Relaxed structures: amorphous Si59Y24Al17 oxide

A learned potential made each cell by melting and quenching, and DFT then relaxed it at 0 K.

A cell of the glass, with its volume free (Al6O63Si21Y8), relaxed in r2SCAN+rVV10:
98
Lattice="10.9868 0 0 0 10.9868 0 0 0 10.9868" pbc="T T T"
Si 1.295 0.773 0.202
O 8.106 2.667 0.258
Si 6.53 3.121 0.316
Al 6.659 10.69 0.283
O 0.08 1.816 0.54
O 5.434 1.91 0.721
O 9.671 8.784 0.663
O 2.742 1.271 0.77
Si 2.736 7.339 0.795
O 1.162 7.714 0.792
O 0.934 10.315 0.797
O 10.181 4.367 0.95
O 2.884 5.775 1.176
Si 0.202 8.951 1.202
O 5.268 10.135 1.169
O 6.318 4.29 1.38
Al 8.004 8.225 1.449
O 7.831 0.375 1.48
Si 4.006 1.906 1.545
O 8.513 6.515 1.621
Y 9.395 2.332 1.948
O 3.536 8.213 1.91
O 3.639 3.417 1.962
Si 9.555 5.332 2.06
O 6.235 7.787 2.05
Si 4.999 8.858 2.102
Si 3.204 4.862 2.444
O 0.043 9.01 2.793
Y 6.637 5.701 2.886
O 4.19 1.129 2.961
O 8.206 9.296 3.006
Si 7.925 10.941 3.03
O 8.704 4.296 3.06
O 10.6 5.976 3.163
O 1.912 4.757 3.395
O 4.316 5.629 3.39
O 4.903 9.539 3.637
O 9.069 0.877 3.691
Si 5.016 0.196 3.947
O 6.617 0.457 3.852
Si 0.963 5.839 4.106
O 1.524 7.376 4.191
O 7.994 6.742 4.328
Si 0.604 8.744 4.262
Al 8.553 8.342 4.495
O 1.022 10.194 4.845
Si 4.553 5.943 5.045
O 5.754 4.764 5.119
O 5.236 7.382 5.101
O 10.241 8.221 5.076
Y 9.256 5.318 5.267
O 10.944 1.734 5.448
O 4.548 0.102 5.459
O 0.442 5.195 5.491
Al 4.659 9.062 5.543
O 7.864 9.376 5.651
O 8.069 3.593 5.851
O 3.213 5.816 5.936
O 3.006 8.86 5.854
Si 0.58 0.334 5.968
Y 8.905 1.449 5.974
Si 6.505 3.857 6.296
O 5.89 2.421 6.516
Al 2.804 7.47 6.782
O 10.296 10.632 6.752
O 1.793 0.624 7.001
O 5.65 9.495 7.03
O 9.223 6.465 7.15
Si 7.245 9.535 7.112
Y 10.421 8.472 7.339
O 7.561 0.183 7.407
O 1.186 7.215 7.388
Y 5.069 0.783 7.535
O 6.427 4.887 7.535
Y 1.48 4.918 7.616
O 4.104 7.469 7.913
O 8.044 8.758 8.243
Si 1.945 1.505 8.38
O 0.999 2.84 8.433
O 3.513 1.763 8.521
O 8.868 2.043 8.455
Si 9.386 6.138 8.734
Si 8.181 0.658 8.921
O 10.577 5.047 8.86
O 3.03 5.314 8.979
Si 6.532 5.041 9.136
Si 4.005 6.572 9.217
O 9.841 7.561 9.4
O 8.09 5.457 9.462
O 1.397 0.56 9.595
O 9.247 10.641 9.586
O 6.736 0.543 9.709
O 5.523 6.15 9.697
O 6.197 3.598 9.782
Y 10.156 3.184 9.884
Al 8.812 8.959 9.939
O 3.435 7.58 10.378
O 7.369 9.046 10.977

A cell of the glass, with its volume free (Al6O63Si21Y8), relaxed in r2SCAN+rVV10:
98
Lattice="11.0394 0 0 0 11.0394 0 0 0 11.0394" pbc="T T T"
Al 1.794 4.207 0.297
Al 0.071 8.236 0.416
O 5.757 8.761 0.439
O 7.819 10.646 0.435
Si 4.527 2.431 0.487
O 1.722 8.44 0.925
O 3.628 1.175 0.959
Si 6.792 9.663 1.195
Si 8.536 7.323 1.392
O 0.743 1.863 1.5
O 10.1 7.458 1.625
O 5.09 3.041 1.935
Al 2.261 1.146 2.002
O 1.869 4.397 2.041
O 7.863 5.999 2.023
O 7.776 8.628 2.122
Si 2.151 9.104 2.327
O 6.038 10.554 2.373
O 1.801 10.643 2.512
O 3.745 9.018 2.759
O 7.872 3.43 2.858
Si 8.093 4.946 3.228
Y 6.476 1.924 3.337
Y 3.724 4.093 3.264
Y 0.363 3.388 3.398
O 1.174 8.4 3.444
Si 4.833 10.01 3.419
O 10.115 1.807 3.573
O 2.497 2.129 3.584
O 9.709 5.145 3.658
O 4.315 0.481 3.862
O 10.107 10.178 4.19
O 7.982 0.457 4.301
O 3.596 5.889 4.356
Y 7.899 9.267 4.43
O 7.202 5.507 4.474
O 9.902 7.749 4.542
Si 0.066 8.895 4.471
Si 9.589 0.706 4.555
O 5.69 9.303 4.599
O 5.592 3.495 4.678
Si 3.004 0.995 4.857
Si 10.206 6.157 4.884
O 0.735 5.86 5.04
O 1.405 0.618 5.257
Si 6.324 4.642 5.59
O 0.346 3.411 5.804
O 3.289 10.444 5.82
O 3.575 2.067 5.948
Si 3.778 6.112 5.914
O 0.785 9.117 5.896
O 9.966 1.061 6.1
O 9.407 5.822 6.194
O 5.308 5.696 6.318
Si 1.709 10.387 6.274
Al 1.074 4.917 6.492
O 3.546 7.618 6.525
O 7.855 9.574 6.51
O 7.295 4.13 6.768
O 2.803 5.097 6.812
Si 10.631 2.347 6.852
Y 5.316 9.709 6.876
O 5.545 0.732 7.176
Si 4.399 1.82 7.358
Al 8.869 4.708 7.355
O 9.474 3.111 7.645
O 1.438 10.632 7.839
O 0.77 2.048 7.905
O 5.035 3.21 7.876
O 0.362 5.392 8.019
Si 8.148 9.215 8.071
Si 3.237 7.94 8.15
O 9.175 8.006 8.269
O 3.82 9.377 8.395
O 3.248 1.476 8.492
O 1.685 7.631 8.504
O 6.644 8.72 8.51
Si 1.724 0.971 8.64
O 4.098 6.83 8.943
Y 3.873 4.667 9.003
O 8.502 5.285 8.959
O 8.637 10.51 8.975
Y 6.893 3.414 9.124
Si 0.984 6.333 9.169
Al 9.174 6.791 9.478
O 5.809 5.061 9.838
Y 5.955 7.279 9.971
O 1.989 5.513 10.139
O 10.842 6.932 10.149
O 1.259 0.903 10.177
O 5.765 2.228 10.538
Si 9.158 10.728 10.511
O 0.37 3.422 10.648
O 9.753 1.215 10.726
O 8.153 7.299 10.846
O 3.412 3.526 10.919
O 10.247 9.639 10.934
Si 0.199 1.856 10.996

A cell of the glass, with its volume free (Al6O66Si21Y10), relaxed in r2SCAN+rVV10:
103
Lattice="11.0699 0 0 0 11.0699 0 0 0 11.0699" pbc="T T T"
Al 1.556 4.78 0.244
O 3.749 7.851 0.247
O 0.342 1.184 0.441
O 7.293 6.774 0.394
Al 0.244 7.192 0.571
O 3.263 4.201 0.673
Si 6.148 2.516 0.878
O 7.763 2.625 1.011
Y 7.86 8.744 0.974
Si 4.988 10.742 1.097
O 9.165 10.693 1.138
O 1.768 6.701 1.421
O 5.597 1.132 1.486
O 9.861 7.544 1.52
O 0.765 3.905 1.592
Si 3.28 7.271 1.721
O 5.594 3.742 1.81
O 3.506 10.835 1.834
Si 4.2 4.55 1.937
O 5.982 9.687 1.868
O 4.41 6.145 2.003
O 9.279 4.352 2.056
Al 9.429 0.556 2.604
Si 10.693 3.759 2.666
O 10.075 2.216 2.797
Al 8.271 2.847 2.786
Si 9.881 8.03 3.072
O 3.352 8.199 3.063
O 0.182 8.958 3.053
O 7.828 1.054 3.177
O 3.456 4.228 3.316
O 8.472 8.848 3.29
Si 3.232 0.197 3.365
O 3.661 1.685 3.762
O 1.716 10.975 3.833
Y 6.753 10.321 3.851
O 11.021 4.408 4.09
Si 0.382 10.134 4.124
O 10.084 10.979 4.143
O 10.136 6.906 4.161
O 7.923 3.61 4.295
O 4.231 10.323 4.282
Si 3.509 3.133 4.47
Si 4.045 8.668 4.468
O 5.566 8.301 4.84
Si 10.716 5.673 5.065
O 2.102 3.262 5.234
O 4.762 3.412 5.462
O 0.358 9.514 5.637
Si 8.181 4.219 5.731
O 3.056 8.37 5.749
O 9.397 5.262 5.935
O 0.941 6.085 5.893
O 7.191 10.909 5.899
O 6.83 5.035 6.184
Si 5.304 4.52 6.528
O 4.499 5.926 6.478
Y 9.315 10.309 6.475
Al 1.677 8.981 6.622
Si 1.743 3.205 6.803
O 10.686 0.954 6.925
O 8.447 3.03 6.867
Y 5.831 7.692 6.994
O 2.181 1.676 7.197
O 0.228 3.509 7.198
O 8.086 8.586 7.205
Y 2.497 6.218 7.375
Si 6.614 11.03 7.427
Si 1.06 0.606 7.649
Al 9.967 2.516 7.631
O 2.057 10.384 7.587
O 2.749 4.11 7.659
O 5.636 9.756 7.72
O 5.591 1.155 7.882
O 1.172 7.924 7.928
O 5.415 3.9 8.014
O 8.012 0.325 8.234
O 10.492 9.794 8.39
O 4.063 7.666 8.602
Y 7.1 2.659 8.747
Si 8.357 8.077 8.725
O 9.794 7.299 8.802
O 7.1 6.99 8.852
Si 11.045 8.355 8.944
Y 4.025 10.913 8.852
O 0.655 0.934 9.167
O 9.393 2.411 9.329
Y 3.771 3.602 9.608
O 2.656 5.82 9.821
O 7.661 4.634 9.895
O 8.321 9.156 9.938
Si 3.911 6.876 10.005
O 2.969 1.432 10.119
Y 9.772 0.121 10.176
O 1.348 3.37 10.156
O 5.18 5.793 10.156
Si 6.822 5.993 10.177
Si 1.385 1.757 10.441
O 5.654 2.644 10.424
O 0.44 8.489 10.476
O 4.975 10.416 10.62
Y 9.551 4.075 10.942
O 0.018 5.649 10.853

A cell of the glass, with its volume free (Al6O63Si21Y8), relaxed in r2SCAN+rVV10:
98
Lattice="10.8297 0 0 0 10.8297 0 0 0 10.8297" pbc="T T T"
Al 7.917 2.772 0.149
O 1.115 2.863 0.169
Si 2.694 3.094 0.423
O 6.352 3.542 0.421
O 9.353 3.698 0.429
Al 1.244 0.959 0.467
O 5.897 10.333 0.541
O 10.547 5.868 0.564
O 3.004 1.513 0.781
O 5.199 5.916 0.757
O 1.77 9.92 0.789
Y 5.245 1.46 1.11
Y 10.314 9.618 1.15
Si 5.488 8.889 1.152
O 7.549 1.656 1.499
Si 6.126 4.798 1.452
O 2.657 4.092 1.746
O 6.7 8.207 1.897
O 0.367 0.752 1.977
Y 0.057 4.057 2.004
O 4.132 9.03 2.033
Si 2.539 9.265 2.091
O 7.47 5.277 2.164
O 1.741 7.808 2.178
O 5.127 4.214 2.635
O 8.692 10.631 2.834
Si 8.173 1.383 2.948
O 9.801 8.481 3.038
Si 3.603 4.447 3.061
O 4.901 1.32 3.198
O 9.447 2.333 3.195
Y 7.914 7.073 3.202
O 0.48 5.697 3.286
Si 1.638 6.756 3.433
Al 0.068 1.33 3.55
O 2.343 9.974 3.532
O 3.124 5.936 3.57
O 0.95 2.79 3.821
Si 9.431 9.729 4.003
O 7.261 1.35 4.254
O 3.311 3.464 4.296
Si 5.663 1.195 4.588
O 10.59 10.752 4.578
O 6.609 7.989 4.843
O 1.712 7.591 4.851
Al 2.637 9.134 5.017
Si 1.917 3.163 5.05
O 8.66 6.474 5.227
O 5.39 10.526 5.206
O 8.818 9.229 5.39
O 4.101 8.313 5.633
Si 5.605 8.981 5.655
O 5.434 2.301 5.759
O 1.547 4.468 5.934
O 1.886 1.862 6.026
O 7.394 4.072 5.996
O 4.853 4.937 6.091
Y 3.154 6.145 6.204
Si 8.442 5.269 6.303
Al 7.892 7.905 6.314
O 2.016 9.965 6.405
Si 5.845 3.727 6.45
O 9.893 4.682 6.677
Y 10.59 9.834 6.764
O 6.46 8.948 7.065
O 7.613 6.282 7.342
Si 0.482 4.704 7.522
Si 2.001 2.088 7.645
O 1.493 6.028 7.716
O 9.19 8.344 7.695
O 9.929 0.679 7.758
O 3.498 2.629 7.86
Si 2.365 9.98 8.036
O 0.931 3.208 8.082
O 5.842 3.522 8.104
O 3.873 9.677 8.35
O 1.898 0.692 8.477
O 1.192 8.981 8.542
Si 4.688 2.737 8.949
O 10.509 5.153 9.028
O 5.214 6.202 8.967
Al 6.952 6.324 8.969
Y 5.82 9.942 9.122
Si 9.363 0.75 9.249
Si 8.731 8.648 9.231
O 8.344 10.241 9.428
O 8.349 1.945 9.547
O 7.289 7.991 9.484
O 5.253 1.355 9.551
Y 0.971 7.012 9.67
O 8.057 5.44 9.963
O 3.864 3.522 10.212
Si 4.466 6.648 10.327
O 9.89 8.296 10.294
O 10.537 0.465 10.378
Si 9.567 5.071 10.364
O 2.89 6.52 10.351
O 4.922 8.223 10.574

A cell of the glass, with its volume free (Al6O63Si21Y8), relaxed in r2SCAN+rVV10:
98
Lattice="10.737 0 0 0 10.737 0 0 0 10.737" pbc="T T T"
Si 3.798 2.332 0.116
O 0.605 5.064 0.174
Si 2.159 4.988 0.308
Si 6.54 6.44 0.415
Al 9.614 9.054 0.416
Si 2.064 9.07 0.597
O 7.743 9.263 0.772
Y 7.26 2.992 0.959
Si 0.461 0.739 1.235
O 8.902 4.428 1.222
O 1.904 10.504 1.387
O 9.877 10.563 1.461
O 3.908 1.869 1.639
O 10.039 7.79 1.563
O 2.432 7.922 1.65
O 2.569 4.979 1.874
O 6.568 6.44 1.974
O 7.046 1.39 2.375
O 0.731 1.584 2.643
Si 8.971 4.623 2.833
Y 7.712 10.157 2.826
O 4.848 4.312 3.131
Si 10.194 7.47 3.09
Y 3.015 0.473 3.212
Si 3.362 4.901 3.246
Si 2.557 7.686 3.24
O 7.463 4.128 3.251
O 10.154 3.704 3.431
O 9.32 6.127 3.427
O 3.59 6.496 3.662
O 1.01 7.46 3.708
O 6.301 8.389 3.743
O 3.502 8.969 3.671
Y 5.704 2.346 3.838
Si 10.63 2.253 3.919
O 9.443 8.739 3.891
O 5.233 0.006 4.002
Y 6.216 5.998 3.959
O 9.389 1.385 4.434
O 2.462 4.318 4.44
Si 5.05 9.172 4.363
O 3.582 2.032 4.574
O 1.602 10.586 4.729
O 0.931 2.413 5.158
Si 2.455 2.928 5.291
Si 9.13 9.053 5.478
O 8.059 10.257 5.459
O 6.972 2.431 5.618
O 7.665 5.254 5.737
Al 8.316 1.274 5.841
O 4.804 8.548 5.843
O 5.067 4.646 5.9
O 8.508 7.695 6.067
O 10.314 5.64 6.23
Si 1.282 10.126 6.183
O 10.533 9.308 6.282
Al 6.617 3.976 6.433
Si 8.796 6.138 6.481
O 2.278 8.86 6.708
O 2.831 3.075 6.864
O 2.216 5.628 6.886
Al 3.674 4.688 7.024
Si 3.891 8.835 7.155
Si 0.724 5.423 7.428
O 1.183 0.277 7.527
O 8.85 1.546 7.471
O 4.25 10.247 7.748
O 6.733 3.995 8.147
O 8.467 6.185 8.064
O 0.352 4.018 8.201
O 4.046 7.553 8.164
O 6.33 1.374 8.328
O 0.371 6.571 8.522
Y 0.635 8.64 8.503
O 4.312 4.693 8.639
Y 1.441 2.128 8.682
Si 7.892 1.585 8.782
O 6.851 8.845 8.92
Al 4.93 0.51 8.968
Al 8.087 7.647 8.97
Si 5.631 4.12 9.293
O 9.423 8.67 9.375
O 3.438 1.31 9.62
O 8.137 0.323 9.804
O 8.324 2.842 9.784
Y 9.556 4.902 9.85
Si 3.893 7.395 9.781
O 3.112 8.828 10.119
Si 7.022 9.901 10.153
O 5.308 2.822 10.327
O 2.916 6.21 10.267
O 2.713 3.523 10.501
O 7.968 6.711 10.452
O 5.582 10.544 10.452
O 0.573 1.515 10.598
O 6.248 4.915 10.593
O 5.296 7.311 10.553
O 0.663 9.079 10.595

A cell of the glass, with its volume free (Al7O66Si21Y9), relaxed in r2SCAN+rVV10:
103
Lattice="11.0039 0 0 0 11.0039 0 0 0 11.0039" pbc="T T T"
Si 6.724 5.358 0.427
O 3.893 9.323 0.352
O 6.497 8.782 0.464
O 10.462 4.32 0.56
O 4.777 0.635 0.75
Y 3.241 6.017 0.814
O 5.33 6.022 0.821
O 8.022 10.889 0.76
O 2.135 0.065 1.047
O 10.471 6.916 1.277
O 10.702 1.178 1.45
O 8.716 8.54 1.415
Si 3.708 10.638 1.4
Si 7.45 9.539 1.554
O 10.876 9.597 1.579
O 7.847 2.236 1.712
Si 10.757 5.38 1.73
Al 9.026 0.956 1.827
O 7.355 4.738 1.815
Si 0.694 10.965 1.799
O 1.361 5.165 2.157
O 2.956 7.498 2.323
Si 10.214 8.227 2.31
Si 7.225 3.384 2.708
O 6.837 9.903 2.959
O 3.754 10.484 2.978
O 5.733 2.932 3.083
O 9.969 5.091 3.072
O 3.526 4.504 3.251
O 0.52 7.997 3.321
O 9.072 0.26 3.45
O 0.985 0.024 3.486
Si 2.041 7.666 3.604
Si 2.03 4.91 3.655
O 9.201 8.132 3.665
O 7.965 3.522 4.159
Al 4.655 3.63 4.223
Al 2.57 10.465 4.218
Al 7.737 10.417 4.382
Al 10.501 0.468 4.498
O 1.345 3.764 4.507
Al 9.024 4.875 4.463
O 2.046 6.291 4.531
O 2.536 8.772 4.725
O 10.594 2.042 5.105
Si 8.652 7.781 5.127
O 8.194 6.224 5.255
O 4.237 2.436 5.466
O 5.578 4.567 5.463
O 7.589 8.968 5.465
O 7.219 0.542 5.606
O 10.013 10.288 5.629
O 2.73 0.284 5.697
Si 0.251 3.377 5.652
O 10.154 4.588 5.804
Y 6.588 2.407 6.348
O 9.724 7.834 6.404
Si 3.652 1.318 6.498
Y 2.924 7.95 6.786
Si 5.102 5.097 6.907
O 1.043 3.266 7.046
Si 10.073 9.387 6.956
O 3.646 5.743 7.054
O 5.085 8.394 7.051
O 4.983 0.709 7.232
O 0.658 9.374 7.357
O 8.244 3.45 7.509
Y 6.885 10.234 7.46
Y 9.05 5.635 7.601
O 6.236 6.046 7.624
O 2.773 1.781 7.818
O 10.22 1.56 7.9
O 5.254 3.774 7.892
O 1.412 6.827 7.969
Si 5.84 7.537 8.18
O 9.11 9.81 8.156
Al 0.931 1.833 8.29
Si 8.854 2.201 8.42
O 7.507 1.255 8.545
Y 1.981 4.731 8.487
O 7.271 8.175 8.488
O 2.919 9.458 8.463
O 10.495 4.638 8.839
Si 1.354 9.751 8.784
O 10.08 7.058 9.08
O 1.273 0.284 9.209
Y 3.694 0.415 9.374
Si 0.663 7.142 9.399
Si 5.002 3.718 9.539
O 5.644 10.253 9.531
O 4.959 7.636 9.582
O 4.864 2.152 9.754
O 0.966 2.909 9.765
O 3.716 4.593 9.9
O 0.812 8.705 9.905
O 9.171 2.686 9.989
Si 10.533 3.637 10.111
Y 8.659 8.143 10.188
O 1.469 6.117 10.363
O 6.339 3.988 10.466
O 7.758 6.205 10.544
Si 5.226 8.985 10.481
Y 6.651 1.464 10.803
